Relaxed surfaces of NiSi (Pnma)

Miller indices refer to the conventional cell with roughly a = 5.1 Å, b = 3.3 Å, c = 5.6 Å. A slab's termination, or an adsorbate's site, needn't be the most stable one. Unless it was free, the lattice is the bulk crystal's, which may come from another functional.

A (011) slab (16 Ni and 16 Si atoms), relaxed in r2SCAN:
32
Lattice="5.104 0 0 0 6.4924 0 0 0 24.5136" pbc="T T F"
Si 3.421 0.592 7.128
Si 4.235 3.838 7.128
Ni 5.1 1.892 7.915
Ni 2.556 5.138 7.915
Ni 2.621 2.525 8.144
Ni 5.035 5.771 8.144
Si 1.619 0.591 8.85
Si 0.933 3.837 8.85
Si 4.158 2.343 9.895
Si 3.498 5.589 9.895
Ni 0.046 0.413 10.682
Ni 2.506 3.659 10.682
Ni 2.582 0.987 10.977
Ni 5.074 4.233 10.977
Si 0.925 2.301 11.771
Si 1.627 5.547 11.771
Si 4.179 0.726 12.742
Si 3.477 3.973 12.742
Ni 2.522 2.041 13.536
Ni 0.03 5.287 13.536
Ni 5.058 2.614 13.832
Ni 2.598 5.86 13.832
Si 0.946 0.685 14.618
Si 1.606 3.931 14.618
Si 3.485 2.437 15.664
Si 4.171 5.683 15.664
Ni 2.483 0.503 16.37
Ni 0.069 3.749 16.37
Ni 0.004 1.135 16.599
Ni 2.548 4.382 16.599
Si 1.683 2.436 17.385
Si 0.869 5.682 17.385

A (111) slab (20 Ni and 20 Si atoms), relaxed in r2SCAN:
40
Lattice="6.1072 0 0 1.8417 6.2257 0 0 0 26.2268" pbc="T T F"
Ni 1.901 5.287 7.437
Si 5.839 5.751 7.721
Si 1.975 3.174 7.989
Si 5.709 2.524 8.08
Ni 4.152 4.177 8.106
Si 1.716 0.231 8.414
Ni 3.528 1.654 8.359
Ni 5.613 0.56 9.273
Ni 6.506 4.29 9.47
Si 4.28 4.607 10.268
Ni 2.545 3.089 10.407
Si 3.938 1.315 10.608
Si 6.387 2.321 10.63
Ni 1.688 0.556 10.776
Si 1.815 5.244 10.975
Ni 5.672 5.55 11.77
Ni 4.694 3.069 12.022
Si 2.433 3.38 12.692
Ni 0.708 1.864 12.947
Si 2.112 0.102 13.074
Si 4.578 1.076 13.153
Ni 1.716 5.54 13.28
Si 6.098 4.024 13.535
Ni 3.837 4.335 14.205
Ni 2.86 1.854 14.456
Si 6.716 2.16 15.252
Ni 5.001 0.622 15.45
Si 2.144 5.083 15.597
Si 4.593 6.089 15.619
Ni 5.986 4.315 15.82
Si 4.251 2.797 15.959
Ni 2.026 3.114 16.757
Ni 1.076 0.618 16.954
Si 4.973 0.947 17.813
Ni 5.003 5.75 17.867
Ni 4.38 3.227 18.121
Si 2.822 4.88 18.147
Si 6.556 4.23 18.238
Si 2.692 1.653 18.505
Ni 6.631 2.117 18.79

A (001) slab (24 Ni and 24 Si atoms), relaxed in r2SCAN:
48
Lattice="5.104 0 0 0 6.7075 0 0 0 29.7226" pbc="T T F"
Si 1.352 5.858 7.002
Si 0.663 2.506 7.379
Ni 2.392 1.037 7.642
Ni 2.392 3.974 7.642
Ni 5.039 0.546 8.151
Ni 5.039 4.464 8.156
Si 3.655 2.505 8.715
Si 3.327 5.86 8.726
Si 1.572 0.802 9.759
Si 1.574 4.212 9.759
Ni 0.068 2.508 10.331
Ni 5.1 5.861 10.347
Ni 2.599 2.506 10.962
Ni 2.58 5.861 10.994
Si 4.182 0.836 11.586
Si 4.181 4.179 11.584
Si 0.937 2.506 12.522
Si 0.9 5.862 12.516
Ni 2.51 0.825 13.109
Ni 2.51 4.19 13.104
Ni 5.062 0.837 13.776
Ni 5.062 4.177 13.778
Si 3.46 2.508 14.365
Si 3.464 5.86 14.369
Si 1.637 0.83 15.304
Si 1.632 4.186 15.3
Ni 0.034 2.501 15.894
Ni 0.034 5.868 15.891
Ni 2.586 2.514 16.561
Ni 2.586 5.856 16.565
Si 4.16 0.832 17.148
Si 4.197 4.184 17.154
Si 0.914 2.502 18.084
Si 0.915 5.867 18.086
Ni 2.497 0.832 18.707
Ni 2.517 4.184 18.676
Ni 5.028 0.83 19.338
Ni 5.1 4.185 19.322
Si 3.524 2.536 19.911
Si 3.522 5.834 19.911
Si 1.77 4.186 20.944
Si 1.441 0.833 20.955
Ni 0.058 2.792 21.519
Ni 0.057 5.581 21.514
Ni 2.705 2.301 22.027
Ni 2.704 6.072 22.027
Si 4.433 0.832 22.29
Si 3.745 4.187 22.667

A (012) slab (20 Ni and 20 Si atoms), relaxed in r2SCAN:
40
Lattice="5.104 0 0 0 8.7117 0 0 0 24.33" pbc="T T F"
Si 3.447 1.289 7.151
Ni 2.434 7.979 7.373
Si 0.731 6.447 7.732
Ni 5.037 8.569 7.693
Si 4.276 4.661 8.047
Ni 5.097 2.488 8.167
Ni 2.657 2.968 8.545
Si 1.582 0.928 8.705
Ni 2.499 5.626 9.156
Si 3.594 7.617 9.168
Si 0.983 3.901 9.716
Ni 5.075 5.959 9.918
Si 4.154 2.078 10.169
Ni 0.059 8.697 10.345
Ni 2.59 0.409 10.788
Si 1.648 7.028 10.908
Si 3.428 5.173 11.286
Ni 2.513 3.055 11.378
Ni 5.081 3.548 11.785
Si 0.921 1.431 11.96
Si 4.183 8.246 12.37
Ni 0.023 6.128 12.545
Si 1.676 4.504 13.044
Ni 2.591 6.622 12.952
Si 3.456 2.649 13.422
Ni 2.514 0.557 13.542
Ni 5.045 0.98 13.985
Si 0.95 7.599 14.161
Ni 0.029 3.718 14.412
Si 4.121 5.776 14.614
Si 1.51 2.06 15.162
Ni 2.605 4.05 15.174
Si 3.522 0.037 15.625
Ni 2.447 6.709 15.785
Ni 0.007 7.189 16.163
Si 0.828 5.016 16.283
Ni 0.067 1.108 16.637
Si 4.373 3.23 16.598
Ni 2.67 1.698 16.957
Si 1.657 8.388 17.179
